Relaxed structures from a DFT study of Ta substituting for Al at the Σ3 (112)[1-10] symmetric tilt grain boundary in CsCl-type NiAl

They can include metastable forms and reference structures, such as a clean host or a free molecule. Learned potentials proposed many of the starting structures, and made any amorphous part.

A bicrystal and its third vector (Al87Ni88Ta), relaxed in r2SCAN:
176
Lattice="8.0999 4.9602 -0.0033 -8.0999 4.9602 -0.0033 0 -0.0172 25.9962" pbc="T T T"
Al -1.013 0.848 0.002
Ni -5.064 3.333 0.002
Ni -1.012 3.333 0.002
Ni 3.037 3.333 -0.002
Al -5.062 5.808 -0.005
Al -1.013 5.808 -0.002
Al 3.038 5.808 -0.001
Ni -1.012 8.293 -0.002
Al -3.038 2.5 1.308
Al 1.011 2.499 1.303
Ni -7.087 4.946 1.265
Ni -3.038 4.948 1.265
Ni 1.011 4.946 1.261
Ni 5.063 4.946 1.267
Al -3.037 7.46 1.304
Al 1.013 7.459 1.303
Ni -5.064 6.624 2.348
Ni -1.012 1.662 2.357
Al -5.062 4.155 2.385
Al -1.014 4.155 2.386
Al 3.037 4.155 2.381
Ni -1.012 6.624 2.352
Ni 3.036 6.622 2.354
Al -1.012 9.115 2.381
Al 1.011 0.849 3.559
Ni -3.038 3.347 3.586
Ni 1.014 3.344 3.58
Ni 5.062 3.346 3.586
Al -3.038 5.81 3.56
Al 1.012 5.809 3.559
Al 5.062 5.811 3.561
Ni 1.011 8.305 3.58
Al -1.013 2.51 4.725
Al 3.038 2.51 4.724
Ni -5.067 4.997 4.729
Ni -1.009 4.997 4.733
Ni 3.036 4.995 4.731
Ni 7.087 4.996 4.73
Al -1.014 7.47 4.724
Al 3.037 7.47 4.722
Ni 1.013 1.69 5.878
Al -3.038 4.164 5.908
Al 1.012 4.161 5.909
Al 5.062 4.165 5.916
Ni 1.01 6.65 5.877
Ni -3.038 6.658 5.88
Ni 5.062 6.652 5.882
Al 1.012 9.122 5.908
Al -1.015 0.842 7.068
Ni -5.067 3.309 7.087
Ni -1.009 3.31 7.087
Ni 3.031 3.32 7.091
Al -5.066 5.801 7.066
Al -1.01 5.801 7.069
Al 3.038 5.802 7.065
Ni -1.008 8.279 7.09
Ni -7.101 4.969 8.239
Ni 1.024 4.968 8.237
Ni 5.062 4.979 8.246
Al -3.039 7.47 8.246
Al -3.038 2.497 8.254
Al 1.002 2.494 8.252
Ni -3.038 4.983 8.254
Al 1.022 7.455 8.251
Ni -1.017 1.631 9.409
Al -5.084 4.125 9.414
Al -0.992 4.124 9.414
Al 3.036 4.139 9.428
Ni -5.084 6.605 9.408
Ni -0.992 6.605 9.411
Ni 3.04 6.593 9.407
Al -1.011 9.099 9.428
Al 1 0.829 10.605
Ni -3.038 3.289 10.64
Ni 1.008 3.323 10.639
Ta -3.038 5.786 10.646
Al 1.024 5.789 10.606
Al 5.062 5.787 10.609
Ni 1.016 8.283 10.639
Ni 5.063 3.337 10.658
Al -1.009 2.483 11.697
Al 3.002 2.51 11.714
Ni 3.039 5.008 11.746
Ni 7.086 5.007 11.744
Al 3.032 7.443 11.694
Al -0.978 7.47 11.714
Ni -5.097 4.987 11.751
Ni -0.978 4.987 11.753
Ni 0.996 1.614 13.012
Al -3.038 4.085 13.028
Al 1.027 4.096 13.02
Al 5.062 4.113 13.017
Ni -3.039 6.596 13.04
Ni 1.026 6.574 13.013
Ni 5.061 6.574 13.007
Al 0.996 9.057 13.021
Al -1.013 2.44 14.313
Al 3.024 2.446 14.331
Ni 3.041 4.948 14.276
Ni 7.081 4.948 14.275
Ni -5.059 4.965 14.266
Ni -1.017 4.966 14.269
Al -1.002 7.406 14.331
Al 3.036 7.399 14.31
Al 1.01 0.78 15.396
Ni -3.038 3.275 15.366
Ni 1.006 3.268 15.379
Ni 5.061 3.276 15.366
Al -3.038 5.744 15.411
Al 1.013 5.74 15.396
Al 5.062 5.749 15.397
Ni 1.017 8.228 15.38
Ni -1.013 1.599 16.594
Al -5.06 4.093 16.578
Al -1.016 4.093 16.578
Al 3.036 4.094 16.579
Ni -5.064 6.552 16.596
Ni -1.013 6.553 16.599
Ni 3.036 6.56 16.591
Al -1.012 9.054 16.579
Al -3.038 2.44 17.745
Al 1.01 2.435 17.744
Ni 5.062 4.912 17.746
Al -3.038 7.401 17.742
Al 1.013 7.395 17.744
Ni -7.087 4.91 17.754
Ni -3.038 4.919 17.755
Ni 1.011 4.909 17.751
Al -1.014 0.785 18.928
Ni -5.063 3.257 18.903
Ni -1.013 3.257 18.903
Ni 3.035 3.256 18.901
Al -5.063 5.744 18.926
Al -1.013 5.744 18.929
Al 3.038 5.746 18.925
Ni -1.011 8.216 18.901
Ni 1.012 1.637 20.113
Al -3.038 4.111 20.086
Al 1.012 4.11 20.083
Al 5.062 4.113 20.083
Ni -3.038 6.603 20.112
Ni 1.011 6.597 20.113
Ni 5.062 6.6 20.112
Al 1.012 9.07 20.083
Al -1.014 2.457 21.271
Al 3.037 2.456 21.269
Ni -5.065 4.942 21.258
Ni -1.012 4.942 21.261
Ni 3.036 4.943 21.26
Ni 7.087 4.943 21.259
Al -1.013 7.416 21.269
Al 3.037 7.417 21.268
Al 1.012 0.799 22.435
Ni -3.038 3.297 22.417
Ni 1.013 3.296 22.413
Ni 5.063 3.297 22.415
Al -3.038 5.759 22.433
Al 1.012 5.759 22.434
Al 5.062 5.76 22.435
Ni 1.012 8.256 22.412
Ni -1.012 1.618 23.644
Al -5.063 4.109 23.614
Al -1.013 4.109 23.614
Al 3.038 4.109 23.61
Ni -5.063 6.579 23.636
Ni -1.012 6.579 23.639
Ni 3.036 6.578 23.641
Al -1.013 9.069 23.61
Al -3.038 2.451 24.693
Al 1.012 2.452 24.689
Ni -7.089 4.898 24.739
Ni -3.038 4.896 24.739
Ni 1.013 4.899 24.736
Ni 5.063 4.895 24.74
Al -3.037 7.41 24.689
Al 1.012 7.412 24.689

A bicrystal and its third vector (Al21Ni22Ta), relaxed in r2SCAN:
44
Lattice="4.05 0 0 0 4.9602 -0.0046 0 -0.0239 26.0718" pbc="T T T"
Al 1.012 2.512 1.293
Ni 1.012 4.958 1.257
Ni 3.037 1.669 2.344
Al 3.037 4.162 2.366
Al 1.012 0.869 3.546
Ni 1.012 3.362 3.57
Ni 3.037 0.069 4.711
Al 3.037 2.541 4.703
Ni 1.013 1.725 5.856
Al 1.012 4.195 5.89
Al 3.038 0.886 7.046
Ni 3.037 3.363 7.052
Ni 1.013 0.079 8.24
Al 1.012 2.555 8.23
Ni 3.038 1.654 9.403
Al 3.038 4.138 9.409
Ta 1.013 0.854 10.674
Ni 1.013 3.344 10.669
Ni 3.038 0.073 11.842
Al 3.038 2.562 11.765
Ni 1.013 1.627 13.104
Al 1.013 4.093 13.104
Ni 3.038 4.937 14.344
Al 3.038 2.423 14.399
Al 1.013 0.749 15.484
Ni 1.013 3.233 15.453
Ni 3.038 1.568 16.665
Al 3.038 4.063 16.657
Al 1.013 2.406 17.822
Ni 1.012 4.881 17.822
Al 3.037 0.751 18.999
Ni 3.038 3.223 18.983
Ni 1.012 1.601 20.185
Al 1.013 4.074 20.154
Al 3.037 2.412 21.341
Ni 3.037 4.898 21.327
Al 1.012 0.753 22.505
Ni 1.012 3.25 22.484
Ni 3.037 1.573 23.705
Al 3.037 4.065 23.679
Al 1.012 2.399 24.756
Ni 1.012 4.844 24.811
Al 3.037 0.809 26.061
Ni 3.037 3.292 26.061
